Relaxed structures: Cmmm BiTi8O7(010) on P63/mmc Cd(0001)

2 cells of BiTi8O7(010) on 6 of Cd(0001), with [001] along [11-20]; the film is strained by −0.7% and −1.0% in the plane and +0.9% along its normal. The learned potential PET-MAD placed the film on the substrate, for up to three pairs of terminations. DFT then relaxed up to 6 Å on each side of the interface, with the rest of the substrate held and the rest of the film rigid, and the same atoms of each slab alone.

The interface (4 Bi, 30 Cd, 28 O and 32 Ti atoms), relaxed in r2SCAN+rVV10:
94
Lattice="2.9809 0 0 0 15.4892 0 0 0 43.2" pbc="T T F"
Cd 1.486 0.86 7.39
Cd 2.976 3.441 7.39
Cd 1.486 6.023 7.39
Cd 2.976 8.604 7.39
Cd 1.486 11.186 7.39
Cd 2.976 13.768 7.39
Cd 2.978 1.722 10.202
Cd 1.488 4.304 10.202
Cd 2.978 6.885 10.202
Cd 1.488 9.467 10.202
Cd 2.978 12.048 10.202
Cd 1.488 14.63 10.202
Cd 1.49 0.861 12.925
Cd 0 3.442 12.925
Cd 1.49 6.024 12.925
Cd 0 8.605 12.925
Cd 1.49 11.187 12.925
Cd 0 13.768 12.925
Cd 1.488 4.313 15.551
Cd 2.974 6.888 15.591
Cd 1.487 9.482 15.618
Cd 2.979 12.048 15.625
Cd 1.492 14.634 15.62
Cd 2.981 1.716 15.706
Cd 2.972 3.468 18.216
Cd 2.97 8.627 18.216
Cd 0.009 13.771 18.249
Cd 1.473 6.042 18.315
Cd 1.497 0.81 18.424
Cd 1.495 11.246 18.411
Ti 0.026 12.434 21.092
Ti 0.026 15.099 21.106
Bi 1.523 2.174 21.247
Ti 0.037 4.671 21.207
O 1.528 6.016 21.182
Ti 0.036 7.367 21.197
Bi 1.523 9.87 21.246
O 1.516 13.772 21.219
O 0.032 4.674 23.2
O 0.033 7.375 23.195
O 0.03 12.401 23.163
O 0.029 15.135 23.167
Ti 1.521 0.717 24.035
Ti 1.521 11.33 24.032
Ti 1.522 3.576 24.057
Ti 1.523 8.471 24.054
O 0.031 2.149 24.165
O 0.031 9.898 24.165
Ti 0.031 6.026 24.607
Ti 0.03 13.767 24.58
Ti 0.031 2.15 26.153
Ti 0.031 9.894 26.153
O 0.031 6.024 26.58
O 0.031 13.769 26.58
Ti 1.522 4.582 26.695
Ti 1.521 7.466 26.699
Ti 1.522 12.326 26.695
Ti 1.521 15.211 26.699
O 0.033 0.771 27.593
O 0.029 3.532 27.589
O 0.033 8.516 27.593
O 0.029 11.276 27.589
Ti 0.035 0.822 29.606
O 1.522 2.151 29.6
Ti 0.028 3.48 29.598
Bi 1.522 6.024 29.601
Ti 0.035 8.567 29.606
O 1.522 9.896 29.6
Ti 0.028 11.224 29.598
Bi 1.522 13.768 29.601
O 0.035 0.76 31.608
O 0.035 3.554 31.605
O 0.035 8.504 31.608
O 0.035 11.298 31.605
Ti 1.526 4.607 32.522
Ti 1.526 7.451 32.524
Ti 1.526 12.352 32.522
Ti 1.526 15.196 32.524
O 0.033 6.03 32.641
O 0.033 13.775 32.641
Ti 0.032 2.158 32.995
Ti 0.032 9.902 32.995
Ti 0.034 6.029 34.673
Ti 0.034 13.774 34.673
O 0.033 2.157 34.986
O 0.033 9.902 34.986
Ti 1.523 0.682 35.082
Ti 1.528 3.631 35.082
Ti 1.523 8.426 35.082
Ti 1.528 11.376 35.082
O 0.036 4.557 35.907
O 0.032 7.498 35.907
O 0.036 12.302 35.907
O 0.032 15.242 35.907

The strained slab of Cmmm BiTi8O7(010) alone (4 Bi, 28 O and 32 Ti atoms), relaxed in r2SCAN+rVV10:
64
Lattice="2.9809 0 0 0 15.4892 0 0 0 28.8" pbc="T T F"
Bi 1.52 2.159 6.944
Bi 1.52 9.904 6.944
O 1.519 6.032 7.04
O 1.519 13.776 7.04
Ti 0.029 4.654 7.322
Ti 0.028 7.409 7.321
Ti 0.029 12.399 7.322
Ti 0.028 15.154 7.321
O 0.029 4.702 9.243
O 0.029 7.364 9.243
O 0.029 12.446 9.243
O 0.029 15.109 9.243
Ti 1.519 0.736 10.073
Ti 1.519 3.586 10.074
Ti 1.519 8.481 10.073
Ti 1.519 11.33 10.074
O 0.029 2.16 10.16
O 0.029 9.905 10.16
Ti 0.029 6.034 10.677
Ti 0.029 13.778 10.677
Ti 0.029 2.159 12.206
Ti 0.029 9.904 12.206
O 0.029 6.033 12.634
O 0.029 13.778 12.634
Ti 1.52 4.591 12.748
Ti 1.52 12.336 12.748
Ti 1.519 7.476 12.752
Ti 1.519 15.22 12.752
O 0.031 0.78 13.647
O 0.027 3.541 13.642
O 0.031 8.525 13.647
O 0.027 11.286 13.642
Ti 0.033 0.832 15.659
O 1.52 2.16 15.654
Ti 0.026 3.489 15.652
Bi 1.52 6.033 15.654
Ti 0.033 8.576 15.659
O 1.52 9.905 15.654
Ti 0.026 11.234 15.652
Bi 1.52 13.777 15.654
O 0.033 0.769 17.661
O 0.033 3.563 17.659
O 0.033 8.514 17.661
O 0.033 11.308 17.659
Ti 1.524 4.617 18.575
Ti 1.524 7.46 18.578
Ti 1.524 12.361 18.575
Ti 1.524 15.205 18.578
O 0.031 6.039 18.695
O 0.031 13.784 18.695
Ti 0.03 2.167 19.049
Ti 0.03 9.911 19.049
Ti 0.032 6.039 20.726
Ti 0.032 13.783 20.726
O 0.031 2.166 21.04
O 0.031 9.911 21.04
Ti 1.521 0.691 21.136
Ti 1.526 3.641 21.135
Ti 1.521 8.435 21.136
Ti 1.526 11.385 21.135
O 0.034 4.566 21.96
O 0.03 7.507 21.961
O 0.034 12.311 21.96
O 0.03 15.252 21.961

The interface (4 Bi, 30 Cd, 28 O and 32 Ti atoms), relaxed in r2SCAN+rVV10:
94
Lattice="2.9809 0 0 0 15.4892 0 0 0 43.2" pbc="T T F"
Cd 1.486 0.86 7.191
Cd 2.976 3.441 7.191
Cd 1.486 6.023 7.191
Cd 2.976 8.604 7.191
Cd 1.486 11.186 7.191
Cd 2.976 13.768 7.191
Cd 2.978 1.722 10.003
Cd 1.488 4.304 10.003
Cd 2.978 6.885 10.003
Cd 1.488 9.467 10.003
Cd 2.978 12.048 10.003
Cd 1.488 14.63 10.003
Cd 1.49 0.861 12.725
Cd 0 3.442 12.725
Cd 1.49 6.024 12.725
Cd 0 8.605 12.725
Cd 1.49 11.187 12.725
Cd 0 13.768 12.725
Cd 1.492 4.282 15.435
Cd 0.001 6.877 15.449
Cd 1.493 9.457 15.45
Cd 0.002 12.052 15.417
Cd 0 1.716 15.486
Cd 1.492 14.622 15.491
Cd 1.495 5.99 18.137
Cd 1.496 11.175 18.135
Cd 1.49 0.836 18.196
Cd 0.006 8.574 18.248
Cd 0.001 3.425 18.332
Cd 0.001 13.736 18.334
O 2.965 3.265 20.863
O 2.962 6.038 20.885
O 2.962 11.006 20.882
O 2.965 13.784 20.858
Ti 1.474 2.227 21.642
Ti 1.472 7.064 21.649
Ti 1.472 9.979 21.646
Ti 1.474 14.82 21.64
O 2.965 0.778 21.666
O 2.963 8.522 21.666
Ti 2.963 4.648 22.19
Ti 2.964 12.398 22.185
Ti 2.964 0.776 23.699
Ti 2.963 8.522 23.703
O 2.963 4.647 24.19
O 2.963 12.396 24.186
Ti 1.473 3.217 24.295
Ti 1.473 6.079 24.301
Ti 1.473 10.965 24.297
Ti 1.473 13.827 24.295
O 2.964 2.122 25.152
O 2.964 7.175 25.157
O 2.963 9.87 25.154
O 2.964 14.919 25.154
O 1.473 0.778 27.168
Ti 2.96 2.107 27.166
Bi 1.473 4.651 27.168
Ti 2.967 7.194 27.173
O 1.473 8.523 27.168
Ti 2.96 9.851 27.166
Bi 1.473 12.395 27.168
Ti 2.967 14.939 27.173
O 2.962 2.159 29.18
O 2.964 7.144 29.181
O 2.962 9.903 29.18
O 2.964 14.888 29.181
Ti 1.472 3.213 30.07
Ti 1.473 6.089 30.076
Ti 1.472 10.957 30.07
Ti 1.473 13.834 30.076
O 2.963 4.651 30.19
O 2.963 12.396 30.19
Ti 2.963 0.78 30.618
Ti 2.963 8.525 30.618
Ti 2.963 4.647 32.163
Ti 2.963 12.392 32.163
O 2.961 0.777 32.623
O 2.961 8.522 32.623
Ti 1.472 2.194 32.708
Ti 1.472 7.103 32.706
Ti 1.472 9.938 32.708
Ti 1.472 14.848 32.706
O 2.964 3.278 33.594
O 2.962 6.019 33.59
O 2.964 11.022 33.594
O 2.962 13.764 33.59
Ti 2.962 3.278 35.488
Ti 2.958 5.997 35.483
Ti 2.962 11.023 35.488
Ti 2.958 13.742 35.483
O 1.469 4.64 35.773
O 1.469 12.384 35.773
Bi 1.475 0.766 35.978
Bi 1.475 8.511 35.978

The strained slab of Cmmm BiTi8O7(010) alone (4 Bi, 28 O and 32 Ti atoms), relaxed in r2SCAN+rVV10:
64
Lattice="2.9809 0 0 0 15.4892 0 0 0 28.8" pbc="T T F"
O 2.957 3.219 6.867
O 2.957 6.058 6.866
O 2.957 10.963 6.867
O 2.957 13.803 6.866
O 2.957 0.766 7.633
O 2.957 8.51 7.633
Ti 1.467 2.235 7.651
Ti 1.467 7.041 7.651
Ti 1.467 9.979 7.651
Ti 1.467 14.786 7.651
Ti 2.958 4.639 8.137
Ti 2.958 12.383 8.137
Ti 2.958 0.764 9.687
Ti 2.958 8.509 9.687
O 2.958 4.638 10.145
O 2.958 12.382 10.145
Ti 1.467 3.211 10.271
Ti 1.468 6.065 10.272
Ti 1.467 10.955 10.271
Ti 1.468 13.81 10.272
O 2.958 2.116 11.134
O 2.958 7.158 11.137
O 2.958 9.861 11.134
O 2.958 14.903 11.137
O 1.47 0.765 13.147
Ti 2.957 2.094 13.145
Bi 1.47 4.637 13.148
O 1.47 8.51 13.147
Ti 2.957 9.838 13.145
Bi 1.47 12.382 13.148
Ti 2.964 7.181 13.153
Ti 2.964 14.925 13.153
O 2.959 2.146 15.159
O 2.961 7.13 15.161
O 2.959 9.89 15.159
O 2.961 14.875 15.161
Ti 1.469 3.2 16.049
Ti 1.469 10.944 16.049
Ti 1.47 6.076 16.056
Ti 1.47 13.821 16.056
O 2.96 4.638 16.169
O 2.96 12.382 16.169
Ti 2.96 0.767 16.597
Ti 2.96 8.511 16.597
Ti 2.959 4.634 18.143
Ti 2.959 12.378 18.143
O 2.958 0.764 18.602
O 2.958 8.508 18.602
Ti 1.469 2.181 18.687
Ti 1.469 7.09 18.685
Ti 1.469 9.925 18.687
Ti 1.469 14.835 18.685
O 2.961 3.264 19.574
O 2.958 6.006 19.57
O 2.961 11.009 19.574
O 2.958 13.751 19.57
Ti 2.959 3.265 21.468
Ti 2.955 5.984 21.463
Ti 2.959 11.01 21.468
Ti 2.955 13.729 21.463
O 1.466 4.627 21.752
O 1.466 12.371 21.752
Bi 1.471 0.753 21.957
Bi 1.471 8.498 21.957
